Relaxed surfaces of TiN4Ta2 (R-3m)

Miller indices refer to the conventional cell with roughly a = 3.0 Å, c = 27.9 Å. A slab's termination, or an adsorbate's site, needn't be the most stable one. Unless it was free, the lattice is the bulk crystal's, which may come from another functional.

A (0001) slab (8 N, 4 Ta and 2 Ti atoms), relaxed in r2SCAN:
14
Lattice="3.0142 0 0 -1.5071 2.6103 0 0 0 31.476" pbc="T T F"
N 0 0 7.568
Ta 0 1.74 8.574
N 0 0 10.094
Ti 1.507 0.87 11.243
N 0 1.74 12.461
Ta 0 0 13.785
N 0 1.74 15.034
N 0 1.74 16.442
Ta 1.507 0.87 17.691
N 0 1.74 19.016
Ti 0 0 20.233
N 1.507 0.87 21.382
Ta 0 1.74 22.902
N 1.507 0.87 23.908
